Relaxed surfaces of YCsTe2Al2Sb2 (P-3m1)

Miller indices refer to the conventional cell with roughly a = 4.4 Å, c = 16.0 Å. A slab's termination, or an adsorbate's site, needn't be the most stable one. Unless it was free, the lattice is the bulk crystal's, which may come from another functional.

A (0001) slab (4 Al, 2 Cs, 4 Sb, 4 Te and 2 Y atoms), relaxed in r2SCAN+rVV10:
16
Lattice="4.3852 0 0 0 7.5954 0 0 0 32.7993" pbc="T T F"
Cs 0 7.472 8.576
Sb 0 2.548 11.044
Sb 2.193 6.305 11.181
Al 2.193 1.295 11.966
Al 0 5.023 11.995
Te 2.193 1.281 14.672
Te 0 5.048 14.694
Y 0 0.007 16.38
Y 2.193 3.79 16.419
Te 0 2.517 18.127
Te 2.193 6.345 18.105
Al 0 2.502 20.833
Al 2.193 6.37 20.804
Sb 0 5.088 21.618
Sb 2.193 1.25 21.756
Cs 2.193 3.921 24.223

A (0001) slab (8 Al, 4 Cs, 8 Sb, 8 Te and 4 Y atoms), relaxed in r2SCAN+rVV10 with the first 18 atoms held:
32
Lattice="4.3852 0 0 0 7.5954 0 0 0 49.2187" pbc="T T F"
Y 0 0 16.4
Y 2.193 3.798 16.4
Te 0 2.532 18.119
Te 2.193 6.33 18.119
Al 0 2.532 20.82
Al 2.193 6.33 20.82
Sb 2.193 1.266 21.686
Sb 0 5.064 21.686
Cs 0 0 24.609
Cs 2.193 3.798 24.609
Sb 0 2.532 27.533
Sb 2.193 6.33 27.533
Al 2.193 1.266 28.399
Al 0 5.064 28.399
Te 2.193 1.266 31.099
Te 0 5.064 31.099
Y 0 0 32.819
Y 2.193 3.798 32.819
Cs 0 7.478 8.572
Sb 0 2.549 11.043
Sb 2.193 6.312 11.181
Al 2.193 1.299 11.972
Al 0 5.027 11.988
Te 2.193 1.272 14.68
Te 0 5.057 14.686
Te 0 2.526 34.539
Te 2.193 6.336 34.532
Al 0 2.499 37.246
Al 2.193 6.366 37.23
Sb 0 5.081 38.038
Sb 2.193 1.249 38.176
Cs 2.193 3.915 40.646
